Relaxed structures from a DFT study of the etch step (*Si)GeHCl2 + HF(g) + H2O(g) → *SiH + GeHCl2F(g) + H2O(g) (HF breaking the last Ge-Si back bond, with H2O as the proton's relay) on Si(111), with one H on each top Si atom

They can include metastable forms, forms that only their symmetry keeps from distorting, and reference structures, such as a clean host or a free molecule. Many lattices were held, and may come from another functional. Learned potentials proposed many of the starting structures, and made any amorphous part.

A slab (2 Cl, 1 F, 1 Ge, 21 H, 1 O and 54 Si atoms), relaxed in r2SCAN+rVV10 with the first 27 atoms held:
80
Lattice="11.531 0 0 -5.7655 9.9861 0 0 0 27.5" pbc="T T F"
H 1.922 1.11 6
H 5.765 1.11 6
H 9.609 1.11 6
H 0 4.438 6
H 3.844 4.438 6
H 7.687 4.438 6
H -1.922 7.767 6
H 1.922 7.767 6
H 5.766 7.767 6
Si 1.922 1.11 7.496
Si 5.765 1.11 7.496
Si 9.609 1.11 7.496
Si 0 4.438 7.496
Si 3.844 4.438 7.496
Si 7.687 4.438 7.496
Si -1.922 7.767 7.496
Si 1.922 7.767 7.496
Si 5.766 7.767 7.496
Si 0 0 8.28
Si 3.844 0 8.28
Si 7.687 0 8.28
Si -1.922 3.329 8.28
Si 1.922 3.329 8.28
Si 5.766 3.329 8.28
Si -3.844 6.657 8.28
Si 0 6.657 8.28
Si 3.844 6.657 8.28
Si -0.001 0.007 10.627
Si 3.843 0.008 10.629
Si -1.915 3.321 10.627
Si 1.925 3.328 10.644
Si 5.761 3.322 10.632
Si -3.843 6.655 10.61
Si 0.01 6.651 10.629
Si 3.838 6.655 10.632
Si 1.921 9.984 10.623
Si 0.006 2.22 11.445
Si 7.69 2.216 11.406
Si -1.923 5.547 11.38
Si 5.769 5.547 11.391
Si -3.844 8.87 11.382
Si -0.003 8.873 11.396
Si 3.845 8.877 11.407
Si 3.843 2.222 11.456
Si 1.928 5.541 11.455
Si -1.925 5.548 13.713
Si 5.774 5.549 13.734
Si -3.843 8.868 13.716
Si -0.009 8.87 13.737
Si 0.01 2.217 13.809
Si 3.843 2.196 13.832
Si 7.69 2.209 13.752
Si 1.908 5.555 13.831
Si 3.842 8.877 13.754
Si 5.787 1.085 14.532
Si 9.609 1.104 14.529
Si -0.038 4.448 14.549
Si 3.863 4.444 14.536
Si 7.698 4.432 14.492
Si -1.931 7.757 14.493
Si 1.913 7.793 14.529
Si 5.771 7.769 14.499
Si 1.917 1.061 14.56
H 1.916 0.869 16.034
H 5.835 1.038 16.021
H 9.582 1.091 16.024
H 7.721 4.434 15.989
H -0.208 4.549 16.026
H -1.937 7.748 15.989
H 5.782 7.781 15.994
H 1.89 7.861 16.018
F 1.862 3.268 16.524
Ge 4.365 4.701 16.878
H 5.672 5.447 17.174
H 1.471 3.312 17.422
Cl 4.565 2.882 18.031
Cl 2.935 5.942 18.006
O 0.986 3.544 18.824
H 0.079 3.871 18.827
H 1.54 4.317 19.027

A slab (2 Cl, 1 F, 1 Ge, 21 H, 1 O and 54 Si atoms), relaxed in r2SCAN+rVV10 with the first 27 atoms held:
80
Lattice="11.531 0 0 -5.7655 9.9861 0 0 0 27.5" pbc="T T F"
H 1.922 1.11 6
H 5.765 1.11 6
H 9.609 1.11 6
H 0 4.438 6
H 3.844 4.438 6
H 7.687 4.438 6
H -1.922 7.767 6
H 1.922 7.767 6
H 5.766 7.767 6
Si 1.922 1.11 7.496
Si 5.765 1.11 7.496
Si 9.609 1.11 7.496
Si 0 4.438 7.496
Si 3.844 4.438 7.496
Si 7.687 4.438 7.496
Si -1.922 7.767 7.496
Si 1.922 7.767 7.496
Si 5.766 7.767 7.496
Si 0 0 8.28
Si 3.844 0 8.28
Si 7.687 0 8.28
Si -1.922 3.329 8.28
Si 1.922 3.329 8.28
Si 5.766 3.329 8.28
Si -3.844 6.657 8.28
Si 0 6.657 8.28
Si 3.844 6.657 8.28
Si 0.002 0 10.624
Si 3.844 0 10.625
Si 7.689 0 10.626
Si -1.92 3.329 10.627
Si 1.922 3.334 10.63
Si 5.766 3.331 10.628
Si -3.843 6.658 10.628
Si 0.002 6.653 10.628
Si 3.84 6.654 10.631
Si 0.002 2.218 11.41
Si 3.844 2.219 11.408
Si 7.689 2.22 11.41
Si -1.922 5.547 11.413
Si 1.921 5.549 11.437
Si 5.767 5.55 11.416
Si -3.842 8.877 11.412
Si 0.001 8.874 11.401
Si 3.847 8.876 11.405
Si 0.002 8.869 13.746
Si 0.002 2.222 13.757
Si 3.843 2.218 13.757
Si 7.692 2.22 13.76
Si -1.917 5.546 13.762
Si 1.91 5.552 13.798
Si 5.766 5.553 13.768
Si -3.838 8.877 13.762
Si 3.844 8.879 13.751
Si 1.922 1.111 14.522
Si 5.768 1.1 14.5
Si 9.615 1.108 14.517
Si -0.009 4.429 14.545
Si 3.843 4.438 14.513
Si 7.69 4.44 14.52
Si -1.916 7.766 14.522
Si 1.926 7.781 14.529
Si 5.767 7.775 14.519
H 1.927 1.115 16.018
H 5.773 1.072 15.998
H 9.613 1.105 16.013
H -0.05 4.401 16.034
H 3.848 4.422 16.005
H 7.698 4.437 16.019
H -1.901 7.775 16.016
H 1.924 7.85 16.019
H 5.763 7.791 16.014
H 5.636 2.944 17.228
O 1.782 5.621 17.563
H 2.387 6.298 17.882
H 2.12 4.807 17.96
Cl 5.365 5.758 18.396
Ge 5.125 3.652 18.462
F 3.415 3.389 18.606
Cl 5.961 2.899 20.251

A slab (2 Cl, 1 F, 1 Ge, 21 H, 1 O and 54 Si atoms), relaxed in r2SCAN+rVV10 with the first 27 atoms held:
80
Lattice="11.531 0 0 -5.7655 9.9861 0 0 0 27.5" pbc="T T F"
H 1.922 1.11 6
H 5.765 1.11 6
H 9.609 1.11 6
H 0 4.438 6
H 3.844 4.438 6
H 7.687 4.438 6
H -1.922 7.767 6
H 1.922 7.767 6
H 5.766 7.767 6
Si 1.922 1.11 7.496
Si 5.765 1.11 7.496
Si 9.609 1.11 7.496
Si 0 4.438 7.496
Si 3.844 4.438 7.496
Si 7.687 4.438 7.496
Si -1.922 7.767 7.496
Si 1.922 7.767 7.496
Si 5.766 7.767 7.496
Si 0 0 8.28
Si 3.844 0 8.28
Si 7.687 0 8.28
Si -1.922 3.329 8.28
Si 1.922 3.329 8.28
Si 5.766 3.329 8.28
Si -3.844 6.657 8.28
Si 0 6.657 8.28
Si 3.844 6.657 8.28
Si -1.916 3.326 10.626
Si 1.923 3.328 10.634
Si 5.768 3.328 10.62
Si -3.842 6.661 10.626
Si 0.001 6.652 10.629
Si 3.839 6.661 10.632
Si -5.764 9.984 10.628
Si -1.925 9.984 10.629
Si 1.924 9.982 10.625
Si 0.003 2.213 11.422
Si 3.852 2.221 11.411
Si 7.69 2.219 11.395
Si -1.924 5.545 11.409
Si 1.923 5.545 11.432
Si 5.765 5.547 11.398
Si -3.845 8.875 11.426
Si -0.001 8.872 11.399
Si 3.847 8.879 11.424
Si 7.697 2.213 13.734
Si 5.777 5.56 13.745
Si -0.002 8.869 13.741
Si 0.004 2.202 13.777
Si 3.858 2.194 13.763
Si -1.929 5.547 13.757
Si 1.905 5.558 13.798
Si -3.844 8.869 13.78
Si 3.848 8.882 13.778
Si 1.936 1.103 14.532
Si 5.793 1.094 14.51
Si 9.602 1.114 14.54
Si -0.019 4.421 14.523
Si 3.852 4.43 14.483
Si 7.684 4.425 14.509
Si -1.915 7.763 14.527
Si 1.919 7.787 14.532
Si 5.762 7.764 14.547
H 2.012 1.129 16.014
H 5.831 1.068 15.999
H 9.533 1.156 16.027
H -0.07 4.417 16.017
H 7.674 4.417 16.006
H 5.756 7.701 16.035
H -1.898 7.759 16.021
H 1.901 7.832 16.022
Ge 3.985 4.55 16.884
F 0.032 0.041 17.144
H 5.129 5.332 17.531
H 0.288 0.872 17.556
Cl 4.095 2.581 17.828
H 0.493 3.055 17.826
Cl 2.177 5.385 17.759
O 0.765 2.222 18.229
H 1.73 2.29 18.288

A slab (2 Cl, 1 F, 1 Ge, 21 H, 1 O and 54 Si atoms), relaxed in r2SCAN+rVV10 with the first 27 atoms held:
80
Lattice="11.531 0 0 -5.7655 9.9861 0 0 0 27.5" pbc="T T F"
H 1.922 1.11 6
H 5.765 1.11 6
H 9.609 1.11 6
H 0 4.438 6
H 3.844 4.438 6
H 7.687 4.438 6
H -1.922 7.767 6
H 1.922 7.767 6
H 5.766 7.767 6
Si 1.922 1.11 7.496
Si 5.765 1.11 7.496
Si 9.609 1.11 7.496
Si 0 4.438 7.496
Si 3.844 4.438 7.496
Si 7.687 4.438 7.496
Si -1.922 7.767 7.496
Si 1.922 7.767 7.496
Si 5.766 7.767 7.496
Si 0 0 8.28
Si 3.844 0 8.28
Si 7.687 0 8.28
Si -1.922 3.329 8.28
Si 1.922 3.329 8.28
Si 5.766 3.329 8.28
Si -3.844 6.657 8.28
Si 0 6.657 8.28
Si 3.844 6.657 8.28
Si -0.001 0 10.627
Si 3.843 -0.001 10.621
Si 7.69 -0.001 10.627
Si 1.923 3.327 10.63
Si 5.77 3.329 10.632
Si 9.609 3.325 10.629
Si -0.003 6.651 10.622
Si 3.847 6.659 10.632
Si 7.686 6.654 10.629
Si 0.001 2.218 11.418
Si 3.849 2.217 11.411
Si 7.69 2.216 11.423
Si -1.923 5.543 11.413
Si 1.923 5.548 11.408
Si 5.766 5.547 11.428
Si -3.842 8.875 11.403
Si -0.001 8.871 11.387
Si 3.846 8.877 11.422
Si -3.834 8.874 13.747
Si -0.004 8.865 13.723
Si 0.003 2.214 13.77
Si 3.851 2.195 13.764
Si 7.693 2.211 13.777
Si -1.92 5.545 13.762
Si 1.908 5.557 13.76
Si 5.789 5.56 13.791
Si 3.848 8.877 13.776
Si 1.923 1.099 14.524
Si 5.777 1.08 14.515
Si 9.616 1.107 14.543
Si -0.002 4.431 14.531
Si 3.846 4.435 14.473
Si 7.703 4.428 14.544
Si -1.916 7.765 14.515
Si 1.912 7.779 14.517
Si 5.78 7.785 14.538
H 5.776 1.004 16.003
H 1.932 1.088 16.014
H 9.619 1.11 16.036
H -0.001 4.44 16.025
H 7.725 4.444 16.037
H -1.905 7.78 16.01
H 1.85 7.804 16.006
H 5.826 7.812 16.027
Ge 3.615 4.378 16.844
H 2.365 3.75 17.462
Cl 3.792 6.347 17.719
Cl 5.267 3.256 17.769
H 3.944 1.468 18.325
F 0.949 1.908 18.265
H 1.793 1.473 18.378
O 3.251 0.811 18.505
H 3.433 0.484 19.392

A slab (2 Cl, 1 F, 1 Ge, 21 H, 1 O and 54 Si atoms), relaxed in r2SCAN+rVV10 with the first 27 atoms held:
80
Lattice="11.531 0 0 -5.7655 9.9861 0 0 0 27.5" pbc="T T F"
H 1.922 1.11 6
H 5.765 1.11 6
H 9.609 1.11 6
H 0 4.438 6
H 3.844 4.438 6
H 7.687 4.438 6
H -1.922 7.767 6
H 1.922 7.767 6
H 5.766 7.767 6
Si 1.922 1.11 7.496
Si 5.765 1.11 7.496
Si 9.609 1.11 7.496
Si 0 4.438 7.496
Si 3.844 4.438 7.496
Si 7.687 4.438 7.496
Si -1.922 7.767 7.496
Si 1.922 7.767 7.496
Si 5.766 7.767 7.496
Si 0 0 8.28
Si 3.844 0 8.28
Si 7.687 0 8.28
Si -1.922 3.329 8.28
Si 1.922 3.329 8.28
Si 5.766 3.329 8.28
Si -3.844 6.657 8.28
Si 0 6.657 8.28
Si 3.844 6.657 8.28
Si -1.916 3.328 10.625
Si 1.918 3.329 10.631
Si 5.77 3.332 10.618
Si -3.848 6.666 10.628
Si 0.006 6.657 10.629
Si 3.843 6.658 10.636
Si -5.766 9.984 10.632
Si -1.923 9.978 10.626
Si 1.926 9.98 10.626
Si 0.001 2.214 11.427
Si 3.85 2.218 11.381
Si 7.689 2.217 11.389
Si 1.925 5.545 11.435
Si 5.767 5.545 11.416
Si -1.925 5.553 11.391
Si -3.845 8.881 11.434
Si 0.003 8.876 11.414
Si 3.846 8.877 11.431
Si 3.85 2.205 13.718
Si 7.694 2.216 13.726
Si -1.931 5.559 13.729
Si -0.001 2.211 13.785
Si 1.905 5.554 13.801
Si 5.786 5.561 13.77
Si -3.846 8.882 13.793
Si 0.001 8.872 13.765
Si 3.852 8.873 13.787
Si 1.941 1.124 14.536
Si 5.776 1.114 14.501
Si 9.595 1.111 14.531
Si -0.033 4.438 14.512
Si 3.856 4.427 14.476
Si 7.704 4.425 14.506
Si -1.92 7.764 14.529
Si 1.924 7.778 14.552
Si 5.77 7.768 14.562
H 5.779 1.133 15.996
H 2.049 1.197 16.02
H 9.504 1.16 16.019
H 7.751 4.401 15.998
H -0.116 4.459 16.002
H -1.904 7.734 16.023
H 5.767 7.707 16.043
H 1.914 7.787 16.045
Ge 3.948 4.139 16.858
F -5.679 9.943 17.008
H 0.049 0.835 17.397
H 4.16 2.72 17.393
H -0.825 2.779 17.596
Cl 2.09 4.772 17.834
Cl 5.459 5.344 17.815
H 0.665 2.902 17.947
O -0.089 2.292 17.983

A slab (2 Cl, 1 F, 1 Ge, 21 H, 1 O and 54 Si atoms), relaxed in r2SCAN+rVV10 with the first 27 atoms held:
80
Lattice="11.531 0 0 -5.7655 9.9861 0 0 0 27.5" pbc="T T F"
H 1.922 1.11 6
H 5.765 1.11 6
H 9.609 1.11 6
H 0 4.438 6
H 3.844 4.438 6
H 7.687 4.438 6
H -1.922 7.767 6
H 1.922 7.767 6
H 5.766 7.767 6
Si 1.922 1.11 7.496
Si 5.765 1.11 7.496
Si 9.609 1.11 7.496
Si 0 4.438 7.496
Si 3.844 4.438 7.496
Si 7.687 4.438 7.496
Si -1.922 7.767 7.496
Si 1.922 7.767 7.496
Si 5.766 7.767 7.496
Si 0 0 8.28
Si 3.844 0 8.28
Si 7.687 0 8.28
Si -1.922 3.329 8.28
Si 1.922 3.329 8.28
Si 5.766 3.329 8.28
Si -3.844 6.657 8.28
Si 0 6.657 8.28
Si 3.844 6.657 8.28
Si 3.84 -0.001 10.629
Si -1.916 3.326 10.626
Si 1.922 3.328 10.634
Si 5.768 3.329 10.621
Si -3.842 6.662 10.627
Si 0 6.652 10.628
Si 3.839 6.661 10.632
Si -5.764 9.985 10.629
Si 1.925 9.982 10.625
Si 0.003 2.214 11.423
Si 3.851 2.222 11.412
Si 7.69 2.218 11.395
Si -1.925 5.545 11.409
Si 1.923 5.546 11.432
Si 5.765 5.548 11.398
Si -3.845 8.876 11.426
Si -0.001 8.873 11.398
Si 3.848 8.879 11.424
Si 7.696 2.214 13.734
Si 5.775 5.562 13.745
Si -0.003 8.871 13.74
Si 0.002 2.206 13.777
Si 3.856 2.197 13.766
Si -1.93 5.548 13.757
Si 1.902 5.561 13.797
Si -3.845 8.872 13.782
Si 3.847 8.884 13.777
Si 1.933 1.107 14.535
Si 5.791 1.095 14.509
Si 9.601 1.116 14.541
Si -0.02 4.425 14.526
Si 3.85 4.435 14.481
Si 7.682 4.426 14.509
Si -1.916 7.764 14.526
Si 1.919 7.79 14.532
Si 5.761 7.767 14.548
H 2.007 1.136 16.017
H 5.832 1.067 15.999
H 9.534 1.155 16.028
H -0.068 4.419 16.019
H 7.673 4.419 16.006
H 5.755 7.705 16.037
H -1.896 7.76 16.02
H 1.9 7.834 16.022
Ge 3.991 4.565 16.879
F 0.03 0.039 17.171
H 5.127 5.365 17.52
H 0.315 0.852 17.598
Cl 4.134 2.598 17.827
Cl 2.178 5.376 17.766
H 0.522 3.02 17.986
O 0.84 2.168 18.307
H 1.806 2.252 18.292
